Relaxed point defects in PbBi2S4 (R-3m)

Each is one defect in a periodic cell, named by the atoms that it adds and removes. Nearby atoms may have rearranged, and its site needn't be the most stable one. Unless it was free, the lattice is the bulk crystal's, which may come from another functional.

One S vacancy (Bi14Pb7S27, charge +2), loosely relaxed in r2SCAN+rVV10:
48
Lattice="-10.1544 3.5176 0 -2.0309 10.5528 0 0 -4.6901 -12.8068" pbc="T T T"
Pb -2.029 5.863 -12.773
S -8.088 0.035 -11.035
S -4.064 -0.007 -10.96
S -2.018 3.481 -11.028
S -4.098 7.043 -11.028
S -10.142 3.359 -10.87
S -5.97 3.595 -10.885
S -8.256 7.111 -10.865
Bi -2.091 1.238 -9.156
Bi -10.159 1.334 -9.214
Bi -4.202 4.605 -9.237
Bi -10.014 8.132 -9.212
Bi -6.125 1.097 -9.149
Bi -8.11 4.695 -9.056
Bi -6.011 8.219 -9.146
S -4.108 2.352 -7.752
S -1.994 -1.115 -7.74
S -8.155 2.352 -7.724
S -6.066 5.837 -7.725
S -10.127 5.894 -7.734
S -8.091 9.339 -7.74
S -4.062 -0.005 -5.075
S -10.159 3.52 -5.064
S -6.108 3.51 -5.075
S -2.043 3.533 -5.086
S -8.13 7.015 -5.073
S -4.031 7.009 -5.1
S -10.189 10.53 -5.087
Bi -6.102 1.171 -3.678
Bi -2.032 1.178 -3.682
Bi -8.124 4.693 -3.674
Bi -4.071 4.688 -3.683
Bi -10.157 8.2 -3.662
Bi -6.08 8.197 -3.686
Bi -2.023 8.199 -3.673
S -4.057 2.337 -1.8
S -6.098 5.865 -1.787
S -2.028 5.878 -1.791
S -8.113 9.375 -1.83
S -4.1 9.412 -1.755
S -8.126 2.297 -1.747
S -10.124 5.878 -1.743
Pb -8.112 7.015 -0.094
Pb -10.178 10.563 -0.098
Pb -6.079 10.577 -0.103
Pb -2.069 3.494 -0.024
Pb -6.095 3.563 -0.027
Pb -4.028 7.013 -0.031

One S vacancy (Bi14Pb7S27, charge -2, atomic moments summing to 1.4 μB), relaxed in r2SCAN+rVV10:
48
Lattice="-10.1544 3.5176 0 -2.0309 10.5528 0 0 -4.6901 -12.8068" pbc="T T T"
Pb -0.022 -4.648 -12.78
Pb -6.136 -1.182 -12.798
Pb -8.165 2.325 -12.795
Pb -10.162 5.855 -12.794
Pb -6.092 5.889 -12.783
S -4.044 0.02 -11.155
S -8.095 -0.068 -11.123
S -6.154 3.498 -11.136
S -10.181 3.605 -11.128
S -2.038 3.579 -11.09
S -8.125 7.014 -11.143
S -4.117 7.027 -11.122
Bi -2.038 1.101 -9.19
Bi -6.158 1.251 -9.207
Bi -8.18 4.627 -9.215
Bi -3.968 4.798 -9.168
Bi -6.047 8.248 -9.202
Bi -10.24 8.319 -9.156
S -8.1 2.343 -7.851
S -4.073 2.418 -7.855
S -2.098 -1.154 -7.836
S -10.173 5.842 -7.826
S -6.085 5.895 -7.849
S -8.141 9.432 -7.84
Bi -1.992 6.962 -7.711
S -2.068 3.559 -5.155
S -4.122 0.015 -5.117
S -10.161 3.474 -5.124
S -6.092 3.514 -5.108
S -4.083 7.042 -5.114
S -8.166 7.06 -5.124
S -10.207 10.561 -5.135
Bi -6.099 1.199 -3.687
Bi -2.055 1.174 -3.719
Bi -8.147 4.673 -3.692
Bi -4.058 4.696 -3.684
Bi -10.179 8.201 -3.692
Bi -6.164 8.228 -3.675
Bi -2.054 8.225 -3.645
S -4.043 2.326 -1.929
S -8.158 2.419 -1.908
S -10.176 5.878 -1.938
S -6.118 5.897 -1.869
S -2.07 5.855 -1.86
S -8.152 9.351 -1.886
S -4.074 9.414 -1.915
Pb -2.028 3.507 -0.006
Pb -4.078 7.056 -0.046

One Bi vacancy (Bi13Pb7S28, charge -3), relaxed in r2SCAN+rVV10:
48
Lattice="-10.1544 3.5176 0 -2.0309 10.5528 0 0 -4.6901 -12.8068" pbc="T T T"
Pb -6.09 5.857 -12.795
Pb -6.073 -1.149 -12.734
Pb -2.045 -1.138 -12.727
Pb -8.157 2.349 -12.737
Pb -4.033 2.336 -12.731
Pb -10.184 5.838 -12.721
Pb -12.167 9.365 -12.746
S -8.111 0.003 -11.118
S -4.104 0 -11.081
S -10.123 3.472 -11.083
S -6.062 3.515 -11.077
S -2.014 3.584 -11.095
S -8.136 6.995 -11.08
S -4.077 7.069 -11.072
Bi -10.229 1.208 -9.131
Bi -6.023 1.225 -9.13
Bi -4.062 4.564 -9.117
Bi -8.237 4.753 -9.121
Bi -10.141 8.133 -9.134
Bi -5.973 8.269 -9.119
S -1.997 -1.261 -7.756
S -8.167 2.372 -7.768
S -4.138 2.369 -7.762
S -2.012 5.81 -7.766
S -10.094 5.932 -7.77
S -6.089 5.871 -7.803
S -8.076 9.425 -7.768
S -4.071 -0.009 -5.061
S -10.156 3.524 -5.059
S -2.029 3.494 -5.068
S -4.085 6.994 -5.054
S -10.165 10.565 -5.071
S -6.139 3.523 -5.045
S -8.106 7.025 -5.045
Bi -6.102 1.169 -3.629
Bi -2.035 1.179 -3.636
Bi -8.131 4.69 -3.612
Bi -4.078 4.689 -3.627
Bi -10.158 8.19 -3.64
Bi -6.083 8.205 -3.618
Bi -2.026 8.212 -3.641
S -2.028 5.865 -1.851
S -8.155 2.313 -1.834
S -4.049 2.321 -1.824
S -6.048 5.846 -1.828
S -10.179 5.924 -1.841
S -8.126 9.401 -1.832
S -4.063 9.373 -1.822

One Bi vacancy (Bi13Pb7S28, charge -2, atomic moments summing to 0.7 μB), relaxed in r2SCAN+rVV10:
48
Lattice="-10.1544 3.5176 0 -2.0309 10.5528 0 0 -4.6901 -12.8068" pbc="T T T"
Pb -6.091 5.857 -12.804
Pb -12.163 9.371 -12.75
Pb -6.071 -1.153 -12.735
Pb -2.043 -1.132 -12.733
Pb -8.154 2.344 -12.743
Pb -4.03 2.34 -12.732
Pb -10.184 5.837 -12.72
S -8.108 -0.002 -11.107
S -4.116 0.003 -11.072
S -10.112 3.458 -11.074
S -6.065 3.509 -11.072
S -2.02 3.601 -11.087
S -8.141 6.987 -11.071
S -4.077 7.08 -11.065
Bi -10.228 1.203 -9.134
Bi -6.031 1.22 -9.125
Bi -4.076 4.566 -9.12
Bi -8.238 4.751 -9.116
Bi -10.151 8.127 -9.127
Bi -5.977 8.273 -9.117
S -2.024 5.799 -7.75
S -6.097 5.874 -7.788
S -1.993 -1.284 -7.74
S -8.179 2.371 -7.741
S -4.171 2.383 -7.737
S -10.097 5.928 -7.749
S -8.085 9.427 -7.743
S -4.061 -0.019 -5.078
S -10.148 3.529 -5.081
S -6.136 3.531 -5.054
S -2.019 3.488 -5.088
S -8.097 7.024 -5.062
S -4.08 6.995 -5.064
S -10.16 10.576 -5.086
Bi -6.1 1.167 -3.636
Bi -2.032 1.178 -3.648
Bi -8.128 4.692 -3.624
Bi -4.071 4.69 -3.629
Bi -10.156 8.194 -3.649
Bi -6.078 8.202 -3.627
Bi -2.017 8.216 -3.645
S -2.025 5.873 -1.861
S -8.152 2.307 -1.837
S -4.041 2.321 -1.823
S -6.033 5.838 -1.831
S -10.187 5.937 -1.848
S -8.13 9.405 -1.832
S -4.058 9.374 -1.823

One Pb vacancy (Bi14Pb6S28, charge -2), relaxed in r2SCAN+rVV10:
48
Lattice="-10.1544 3.5176 0 -2.0309 10.5528 0 0 -4.6901 -12.8068" pbc="T T T"
Pb -1.998 -1.242 -12.799
S -8.087 0.02 -11.001
S -4.055 -0.003 -11.028
S -10.151 3.521 -11.038
S -6.09 3.518 -11.035
S -2.031 3.464 -10.992
S -8.114 7.033 -11.04
S -4.088 7.055 -10.995
Bi -6.139 1.132 -9.215
Bi -10.169 1.162 -9.214
Bi -2.04 1.236 -9.207
Bi -8.118 4.697 -9.183
Bi -4.037 4.682 -9.214
Bi -10.145 8.241 -9.224
Bi -6.022 8.192 -9.212
S -2.001 -1.21 -7.774
S -8.134 2.366 -7.779
S -4.034 2.38 -7.774
S -10.128 5.896 -7.786
S -6.072 5.85 -7.777
S -2.012 5.866 -7.78
S -8.146 9.393 -7.778
S -4.033 -0.013 -5.036
S -10.166 3.513 -5.033
S -6.106 3.529 -5.038
S -2.051 3.484 -5.03
S -8.146 7 -5.042
S -4.044 7.012 -5.037
S -10.179 10.589 -5.041
Bi -2.034 1.141 -3.591
Bi -6.158 1.189 -3.603
Bi -8.142 4.699 -3.6
Bi -4.063 4.684 -3.631
Bi -10.14 8.143 -3.609
Bi -6.043 8.247 -3.6
Bi -2.012 8.216 -3.602
S -8.09 2.327 -1.819
S -4.064 2.347 -1.774
S -10.146 5.913 -1.824
S -6.089 5.861 -1.78
S -2.027 5.858 -1.776
S -8.12 9.38 -1.786
S -4.093 9.36 -1.815
Pb -6.163 3.525 0
Pb -8.163 6.979 -0.011
Pb -4.016 7.09 0.001
Pb -6.016 10.544 -0.009
Pb -10.182 10.621 -0.014

One interstitial S atom (Bi14Pb7S29, charge -2), loosely relaxed in r2SCAN+rVV10:
50
Lattice="-10.1544 3.5176 0 -2.0309 10.5528 0 0 -4.6901 -12.8068" pbc="T T T"
Pb -6.066 -1.12 -12.763
Pb -6.119 5.908 -12.799
Pb -2.14 -1.193 -12.7
Pb -10.1 5.853 -12.749
S -4.221 0.451 -11.433
S -3.845 6.583 -11.348
S -8.154 -0.004 -11.143
S -10.163 3.49 -11.103
S -6.167 3.562 -11.13
S -8.152 7.071 -11.075
S -1.957 3.406 -11.045
S -3.07 -1.728 -9.758
Bi -6.139 1.138 -9.274
Bi -4.04 4.613 -9.31
Bi -10.16 8.171 -9.255
Bi -0.272 -2.305 -9.178
Bi -2.114 0.908 -9.161
Bi -8.122 4.714 -9.234
S -8.13 2.335 -7.928
S -10.16 5.897 -7.856
S -2.132 5.868 -7.859
S -4.083 2.215 -7.839
S -6.043 5.591 -7.806
S -8.327 9.483 -7.777
Bi -5.793 8.35 -7.374
S -1.364 -0.85 -7.217
S -2.043 3.632 -5.158
S -4.022 -0.084 -5.126
S -6.109 3.517 -5.072
S -8.076 7.04 -5.063
S -10.228 10.594 -5.101
S -4.069 7.076 -5.04
S -9.922 3.596 -4.927
Bi -6.112 1.188 -3.698
Bi -1.967 1.229 -3.699
Bi -4.019 4.679 -3.66
Bi -10.184 8.24 -3.675
Bi -7.99 4.748 -3.567
Bi -1.962 8.26 -3.629
Bi -6.085 8.253 -3.532
S -4.095 9.635 -1.995
S -7.959 2.231 -1.943
S -4.031 2.363 -1.924
S -8.142 9.383 -1.877
S -2.027 5.799 -1.831
S -10.232 5.908 -1.833
S -6.002 5.936 -1.769
Pb -4.023 7.259 -0.125
Pb -12.08 13.982 -0.108
Pb -8.142 7.017 -0.018

One interstitial S atom (Bi14Pb7S29, charge -1, atomic moments summing to 0.7 μB), loosely relaxed in r2SCAN+rVV10:
50
Lattice="-10.1544 3.5176 0 -2.0309 10.5528 0 0 -4.6901 -12.8068" pbc="T T T"
Pb -2.08 -1.198 -12.768
Pb -10.118 5.869 -12.776
S -4.189 0.284 -11.456
S -3.906 6.745 -11.281
S -8.139 0.024 -11.098
S -2.009 3.432 -11.064
S -10.159 3.515 -11.1
S -6.117 3.528 -11.122
S -8.127 7.064 -11.094
S -3.108 -1.481 -9.52
Bi -6.063 1.127 -9.287
Bi -8.103 4.738 -9.277
Bi -4.024 4.674 -9.32
Bi -10.134 8.184 -9.263
Bi -10.229 1.209 -9.172
Bi -2.039 1.038 -9.097
S -8.063 2.327 -7.93
S -2.067 5.873 -7.854
S -4.061 2.291 -7.834
S -6.063 5.609 -7.802
S -10.07 5.937 -7.818
S -8.368 9.488 -7.741
S -1.343 -0.893 -7.238
Bi -5.944 8.297 -7.248
S -2.043 3.572 -5.157
S -4.026 -0.065 -5.105
S -6.115 3.482 -5.103
S -10.023 3.562 -5.063
S -8.061 7.058 -5.071
S -10.23 10.574 -5.118
S -4.106 7.034 -5.046
Bi -6.14 1.172 -3.697
Bi -1.98 1.217 -3.691
Bi -4.045 4.642 -3.683
Bi -10.185 8.232 -3.689
Bi -1.996 8.224 -3.665
Bi -8.032 4.713 -3.641
Bi -6.089 8.242 -3.494
S -8.04 2.259 -1.978
S -4.05 2.347 -1.9
S -2.027 5.819 -1.877
S -10.192 5.889 -1.869
S -8.16 9.378 -1.863
S -4.054 9.559 -1.941
S -6.063 5.893 -1.833
Pb -4.059 7.15 -0.135
Pb -6.095 3.529 -0.017
Pb -8.148 7.026 -0.022
Pb -6.102 10.583 -0.003
Pb -12.127 14.016 -0.05

One interstitial Bi atom (Bi15Pb7S28, charge +5), loosely relaxed in r2SCAN+rVV10:
50
Lattice="-10.1544 3.5176 0 -2.0309 10.5528 0 0 -4.6901 -12.8068" pbc="T T T"
Pb -4.036 2.38 -12.781
Pb -10.214 5.815 -12.802
Pb -8.147 2.329 -12.693
S -4.092 0.081 -11.143
S -8.184 6.993 -11.083
S -3.982 6.975 -11.087
S -8.104 -0.004 -10.991
S -10.158 3.527 -10.988
S -6.089 3.523 -11.015
S -2.027 3.539 -10.929
Bi -6.077 8.243 -9.756
Bi -10.044 1.079 -9.224
Bi -6.063 1.345 -9.216
Bi -8.273 4.649 -9.215
Bi -3.963 4.698 -9.167
Bi -2.089 1.238 -9.149
Bi -10.189 8.138 -9.145
S -6.109 6.025 -7.998
S -7.972 9.365 -7.96
S -2.091 -1.276 -7.945
S -8.134 2.36 -7.774
S -4.055 2.393 -7.71
S -10.194 5.849 -7.72
S -1.997 5.861 -7.715
Bi -6.092 8.206 -6.405
S -10.111 3.532 -5.096
S -6.095 3.471 -5.103
S -10.188 10.56 -5.097
S -2.018 3.505 -5.039
S -8.062 7.138 -4.867
S -4.21 7.054 -4.852
S -4.043 -0.162 -4.816
Bi -8.06 4.624 -3.666
Bi -1.992 8.281 -3.667
Bi -6.189 1.167 -3.644
Bi -1.877 1.213 -3.601
Bi -4.089 4.52 -3.594
Bi -10.264 8.306 -3.59
Bi -6.104 8.179 -3.059
S -8.122 2.324 -1.884
S -4.063 2.34 -1.8
S -10.151 5.856 -1.826
S -2.047 5.867 -1.824
S -6.063 5.783 -1.669
S -8.199 9.442 -1.728
S -4.001 9.426 -1.728
Pb -2.004 3.536 -0.12
Pb -6.116 3.484 -0.032
Pb -10.092 3.565 -0.011
Pb -6.092 10.553 -0.004

One interstitial Bi atom (Bi15Pb7S28, charge +3), relaxed in r2SCAN+rVV10:
50
Lattice="-10.1544 3.5176 0 -2.0309 10.5528 0 0 -4.6901 -12.8068" pbc="T T T"
Pb -4.047 2.375 -12.794
Pb -10.231 5.829 -12.804
Pb -8.154 2.333 -12.729
S -4.064 0.051 -11.121
S -8.188 6.987 -11.081
S -3.987 7.007 -11.106
S -8.109 -0.009 -10.986
S -10.18 3.531 -11.013
S -6.088 3.53 -11.02
S -2.031 3.537 -10.962
Bi -6.085 8.218 -9.72
Bi -10.056 1.096 -9.188
Bi -6.076 1.308 -9.218
Bi -2.052 1.252 -9.176
Bi -8.245 4.64 -9.207
Bi -3.992 4.688 -9.181
Bi -10.192 8.157 -9.165
S -6.124 5.916 -7.966
S -8.046 9.399 -7.958
S -2.057 -1.205 -7.944
S -8.106 2.349 -7.748
S -4.056 2.384 -7.739
S -10.179 5.853 -7.724
S -2.001 5.859 -7.723
Bi -6.092 8.206 -6.407
S -10.126 3.529 -5.09
S -6.093 3.478 -5.075
S -2.046 3.515 -5.064
S -10.183 10.56 -5.089
S -4.141 7.021 -4.854
S -8.091 7.072 -4.867
S -4.029 -0.058 -4.845
Bi -1.993 8.263 -3.65
Bi -6.161 1.176 -3.633
Bi -1.906 1.225 -3.609
Bi -8.096 4.613 -3.639
Bi -4.077 4.556 -3.593
Bi -10.25 8.287 -3.625
Bi -6.096 8.201 -3.092
S -8.122 2.329 -1.854
S -4.062 2.335 -1.797
S -10.127 5.85 -1.802
S -2.039 5.873 -1.829
S -6.088 5.811 -1.691
S -8.198 9.411 -1.707
S -3.992 9.431 -1.729
Pb -1.998 3.532 -0.087
Pb -6.105 3.489 -0.019
Pb -10.075 3.553 -0.009
Pb -6.092 10.554 -0.002

One interstitial Bi atom (Bi15Pb7S28, charge +4, atomic moments summing to 0.7 μB), relaxed in r2SCAN+rVV10:
50
Lattice="-10.1544 3.5176 0 -2.0309 10.5528 0 0 -4.6901 -12.8068" pbc="T T T"
Pb -4.042 2.374 -12.786
Pb -10.222 5.822 -12.804
Pb -8.147 2.331 -12.707
S -4.077 0.072 -11.13
S -8.191 6.986 -11.084
S -3.982 6.984 -11.099
S -8.107 0.002 -10.986
S -10.167 3.526 -11.001
S -6.088 3.526 -11.015
S -2.033 3.536 -10.938
Bi -6.082 8.229 -9.737
Bi -10.051 1.082 -9.206
Bi -2.081 1.24 -9.162
Bi -6.065 1.328 -9.221
Bi -8.263 4.647 -9.214
Bi -3.976 4.704 -9.174
Bi -10.188 8.145 -9.155
S -2.082 -1.243 -7.952
S -6.12 5.979 -7.988
S -8.005 9.379 -7.967
S -8.119 2.353 -7.765
S -4.055 2.391 -7.725
S -10.194 5.851 -7.723
S -1.995 5.855 -7.717
Bi -6.092 8.208 -6.406
S -10.113 3.529 -5.091
S -6.096 3.472 -5.089
S -10.188 10.564 -5.096
S -2.032 3.511 -5.049
S -8.07 7.106 -4.861
S -4.034 -0.114 -4.826
S -4.179 7.039 -4.846
Bi -8.069 4.623 -3.652
Bi -1.994 8.273 -3.658
Bi -6.176 1.161 -3.638
Bi -1.889 1.216 -3.601
Bi -4.086 4.537 -3.592
Bi -10.255 8.301 -3.608
Bi -6.099 8.191 -3.076
S -8.119 2.327 -1.875
S -4.063 2.339 -1.799
S -10.14 5.857 -1.813
S -2.043 5.862 -1.828
S -6.076 5.793 -1.682
S -8.201 9.433 -1.715
S -3.992 9.432 -1.727
Pb -2.004 3.534 -0.105
Pb -6.109 3.489 -0.026
Pb -10.084 3.56 -0.008
Pb -6.093 10.554 -0.003

One interstitial Pb atom (Bi14Pb8S28, charge +4), loosely relaxed in r2SCAN+rVV10:
50
Lattice="-10.1544 3.5176 0 -2.0309 10.5528 0 0 -4.6901 -12.8068" pbc="T T T"
Pb -4.036 2.372 -12.786
Pb -10.217 5.827 -12.803
Pb -8.147 2.332 -12.709
S -4.08 0.065 -11.119
S -8.185 6.997 -11.081
S -3.987 6.986 -11.092
S -8.111 -0.003 -10.984
S -10.155 3.531 -10.998
S -6.087 3.517 -11.012
S -2.025 3.532 -10.938
Bi -6.081 8.228 -9.725
Bi -10.058 1.094 -9.213
Bi -2.083 1.238 -9.155
Bi -6.056 1.329 -9.21
Bi -8.247 4.664 -9.207
Bi -3.975 4.707 -9.171
Bi -10.189 8.144 -9.151
S -2.098 -1.25 -7.925
S -6.092 5.993 -7.949
S -7.987 9.357 -7.941
S -8.12 2.361 -7.777
S -4.051 2.393 -7.716
S -10.186 5.851 -7.72
S -2.003 5.864 -7.721
Pb -6.091 8.21 -6.406
S -10.121 3.53 -5.094
S -6.1 3.469 -5.096
S -10.181 10.555 -5.092
S -2.031 3.504 -5.037
S -4.06 -0.127 -4.861
S -8.055 7.113 -4.889
S -4.195 7.061 -4.873
Bi -8.067 4.626 -3.659
Bi -1.995 8.275 -3.663
Bi -6.178 1.158 -3.641
Bi -1.904 1.202 -3.607
Bi -4.096 4.536 -3.602
Bi -10.246 8.288 -3.602
Bi -6.102 8.188 -3.09
S -8.127 2.333 -1.875
S -4.063 2.347 -1.802
S -10.15 5.851 -1.815
S -2.039 5.867 -1.83
S -6.072 5.799 -1.694
S -8.196 9.43 -1.721
S -3.998 9.419 -1.73
Pb -2.004 3.534 -0.105
Pb -6.116 3.491 -0.026
Pb -10.089 3.554 -0.01
Pb -6.093 10.553 -0.003

One interstitial Pb atom (Bi14Pb8S28, charge +2), loosely relaxed in r2SCAN+rVV10:
50
Lattice="-10.1544 3.5176 0 -2.0309 10.5528 0 0 -4.6901 -12.8068" pbc="T T T"
Pb -4.049 2.364 -12.792
Pb -8.15 2.335 -12.746
S -4.062 0.018 -11.096
S -8.156 7.019 -11.072
S -4.023 7.026 -11.084
S -8.105 -0.019 -11.027
S -10.177 3.518 -11.037
S -6.096 3.538 -11.037
S -2.022 3.533 -11.028
Bi -6.085 8.218 -9.649
Bi -10.071 1.126 -9.198
Bi -2.016 1.25 -9.191
Bi -6.088 1.278 -9.223
Bi -8.21 4.638 -9.21
Bi -4.012 4.661 -9.196
Bi -10.204 8.192 -9.183
S -6.109 5.825 -7.963
S -8.132 9.435 -7.958
S -1.976 -1.151 -7.948
S -8.105 2.348 -7.752
S -4.052 2.36 -7.752
S -10.158 5.872 -7.741
S -2.022 5.869 -7.741
Pb -6.09 8.209 -6.408
S -10.146 3.512 -5.072
S -6.098 3.5 -5.062
S -2.047 3.516 -5.06
S -10.163 10.55 -5.069
S -8.172 7.019 -4.866
S -4.054 6.984 -4.853
S -4.043 0.034 -4.847
Bi -6.141 1.202 -3.616
Bi -1.941 1.228 -3.604
Bi -8.132 4.617 -3.624
Bi -4.066 4.584 -3.589
Bi -1.981 8.229 -3.631
Bi -10.234 8.257 -3.615
Bi -6.096 8.198 -3.164
S -8.132 2.333 -1.788
S -4.055 2.326 -1.778
S -10.13 5.863 -1.779
S -2.045 5.884 -1.788
S -6.089 5.842 -1.716
S -8.162 9.391 -1.729
S -4.024 9.398 -1.738
Pb -2.001 3.531 -0.069
Pb -10.093 3.546 -0.008
Pb -6.103 3.499 -0.021
Pb -10.212 10.527 0.001
Pb -6.092 10.554 -0.003

One interstitial Pb atom (Bi14Pb8S28, charge +3, atomic moments summing to 0.7 μB), relaxed in r2SCAN+rVV10:
50
Lattice="-10.1544 3.5176 0 -2.0309 10.5528 0 0 -4.6901 -12.8068" pbc="T T T"
Pb -4.044 2.368 -12.788
Pb -10.214 5.828 -12.805
Pb -8.146 2.335 -12.725
S -4.071 0.051 -11.111
S -8.178 7.001 -11.08
S -4 6.998 -11.09
S -8.106 -0.003 -11.004
S -10.165 3.521 -11.017
S -6.091 3.528 -11.024
S -2.027 3.532 -10.98
Bi -6.084 8.226 -9.688
Bi -10.065 1.108 -9.207
Bi -2.059 1.24 -9.174
Bi -6.066 1.306 -9.219
Bi -8.231 4.652 -9.212
Bi -3.991 4.692 -9.185
Bi -10.195 8.165 -9.169
S -2.044 -1.205 -7.951
S -6.104 5.919 -7.973
S -8.055 9.393 -7.965
S -8.113 2.354 -7.766
S -4.049 2.38 -7.733
S -10.176 5.861 -7.733
S -2.01 5.865 -7.729
Pb -6.091 8.212 -6.406
S -10.131 3.52 -5.082
S -6.101 3.483 -5.08
S -10.172 10.553 -5.084
S -2.037 3.51 -5.047
S -8.108 7.07 -4.862
S -4.049 -0.054 -4.84
S -4.129 7.025 -4.848
Bi -6.162 1.173 -3.627
Bi -1.921 1.211 -3.602
Bi -8.093 4.622 -3.641
Bi -4.084 4.559 -3.594
Bi -10.241 8.276 -3.606
Bi -1.989 8.253 -3.645
Bi -6.099 8.192 -3.127
S -8.125 2.332 -1.832
S -4.059 2.337 -1.789
S -10.141 5.861 -1.797
S -2.046 5.867 -1.81
S -6.082 5.813 -1.703
S -8.184 9.418 -1.723
S -4.005 9.415 -1.733
Pb -2.005 3.531 -0.087
Pb -6.107 3.495 -0.024
Pb -10.093 3.553 -0.008
Pb -6.092 10.553 -0.004

S in place of one Bi atom (Bi13Pb7S29, charge +1), relaxed in r2SCAN+rVV10:
49
Lattice="-10.1544 3.5176 0 -2.0309 10.5528 0 0 -4.6901 -12.8068" pbc="T T T"
Pb -2.019 -1.153 -12.782
Pb -4.056 2.317 -12.785
Pb -10.191 5.861 -12.794
S -4.148 -0.044 -11.057
S -2.045 3.633 -11.055
S -10.056 3.453 -11.046
S -4.05 6.981 -10.952
S -8.092 7.071 -10.953
S -6.133 3.531 -10.949
S -8.117 -0.002 -10.847
Bi -6.017 1.048 -9.214
Bi -10.08 1.3 -9.208
Bi -8.062 4.591 -9.236
Bi -4.004 4.796 -9.231
Bi -10.298 8.217 -9.217
Bi -6.215 8.194 -9.248
S -2.009 1.193 -8.73
S -2.013 -0.701 -7.838
S -3.644 2.135 -7.827
S -8.049 2.336 -7.772
S -10.527 5.646 -7.81
S -6.095 5.877 -7.799
S -2.04 5.928 -7.772
S -8.164 9.335 -7.773
S -6.079 3.49 -5.072
S -8.16 6.995 -5.071
S -4.088 7.056 -5.08
S -10.165 10.56 -5.061
S -4.087 -0.023 -5.021
S -10.151 3.498 -5.028
S -2.031 3.51 -5.039
Bi -4.079 4.704 -3.654
Bi -6.118 1.157 -3.637
Bi -2.034 1.177 -3.639
Bi -8.114 4.677 -3.644
Bi -10.162 8.187 -3.641
Bi -6.098 8.188 -3.649
Bi -2.019 8.206 -3.641
S -8.161 2.298 -1.791
S -4.059 2.366 -1.765
S -6.045 5.841 -1.811
S -10.169 5.919 -1.814
S -4.066 9.374 -1.759
S -2.036 5.852 -1.723
S -8.138 9.374 -1.746
Pb -6.069 3.527 -0.037
Pb -8.135 7.054 -0.03
Pb -2.047 10.54 -0.028
Pb -6.098 10.553 -0.031

Bi in place of one S atom (Bi15Pb7S27, charge -1), relaxed in r2SCAN+rVV10:
49
Lattice="-10.1544 3.5176 0 -2.0309 10.5528 0 0 -4.6901 -12.8068" pbc="T T T"
Pb -6.103 -1.185 -12.805
Pb -2.015 -1.18 -12.801
Pb -8.153 2.329 -12.793
Pb -4.068 2.356 -12.803
Pb -6.072 5.846 -12.79
Pb -2.029 5.86 -12.781
S -4.056 0.009 -11.06
S -6.16 3.441 -11.122
S -2.031 3.523 -11.053
S -10.188 3.631 -11.125
S -8.034 7.004 -11.138
S -4.044 7.039 -11.051
S -8.139 -0.031 -11.047
Bi -6.097 1.183 -9.207
Bi -2.02 1.179 -9.207
Bi -8.126 4.692 -9.229
Bi -6.101 8.209 -9.204
Bi -10.156 1.171 -9.121
Bi -4.062 4.698 -9.123
Bi -10.152 8.197 -9.118
S -2.054 -1.14 -7.785
S -4.074 2.327 -7.785
S -8.08 2.398 -7.782
S -10.123 5.81 -7.765
S -6.136 5.883 -7.781
S -8.07 9.405 -7.781
Bi -2.021 5.865 -7.183
S -4.081 -0.009 -5.068
S -10.169 3.484 -5.076
S -6.086 3.513 -5.068
S -8.151 7.048 -5.069
S -2.037 3.496 -5.047
S -4.094 7.043 -5.033
S -10.154 10.541 -5.047
Bi -8.125 4.681 -3.663
Bi -2.028 1.132 -3.642
Bi -6.067 1.186 -3.638
Bi -4.076 4.684 -3.607
Bi -10.135 8.186 -3.605
Bi -6.14 8.225 -3.624
Bi -2.041 8.226 -3.604
S -4.056 2.347 -1.819
S -8.122 2.396 -1.847
S -10.179 5.839 -1.849
S -6.109 5.862 -1.823
S -2.037 5.862 -1.813
S -8.119 9.385 -1.808
S -4.043 9.36 -1.846
Pb -10.157 10.579 0.001

Pb in place of one S atom (Bi14Pb8S27, charge -2), loosely relaxed in r2SCAN+rVV10:
49
Lattice="-10.1544 3.5176 0 -2.0309 10.5528 0 0 -4.6901 -12.8068" pbc="T T T"
Pb -6.105 -1.196 -12.796
Pb -2.005 -1.18 -12.797
Pb -8.151 2.327 -12.776
Pb -4.072 2.365 -12.796
Pb -6.071 5.846 -12.773
Pb -10.153 5.887 -12.801
Pb -2.029 5.86 -12.775
S -8.037 7.001 -11.161
S -8.133 -0.038 -11.069
S -4.054 0.007 -11.08
S -6.158 3.44 -11.133
S -2.033 3.515 -11.085
S -10.183 3.639 -11.145
S -4.048 7.052 -11.078
Bi -6.094 1.192 -9.21
Bi -2.017 1.171 -9.213
Bi -8.125 4.691 -9.231
Bi -6.119 8.214 -9.206
Bi -10.156 1.12 -9.085
Bi -4.011 4.724 -9.087
Bi -10.207 8.212 -9.068
S -2.072 -1.144 -7.799
S -4.06 2.322 -7.791
S -8.062 2.399 -7.786
S -10.129 5.787 -7.764
S -6.144 5.895 -7.791
S -8.069 9.423 -7.789
Pb -2.026 5.876 -7.054
S -4.081 -0.008 -5.068
S -10.171 3.479 -5.083
S -6.083 3.51 -5.071
S -2.031 3.495 -5.056
S -8.153 7.053 -5.073
S -10.155 10.538 -5.053
S -4.102 7.046 -5.036
Bi -8.126 4.678 -3.666
Bi -2.03 1.137 -3.643
Bi -6.065 1.181 -3.635
Bi -4.076 4.684 -3.61
Bi -10.131 8.186 -3.6
Bi -6.143 8.226 -3.617
Bi -2.045 8.231 -3.598
S -8.126 2.406 -1.861
S -10.174 5.835 -1.863
S -4.038 9.352 -1.855
S -4.041 2.35 -1.829
S -6.113 5.85 -1.84
S -2.042 5.871 -1.827
S -8.122 9.389 -1.818
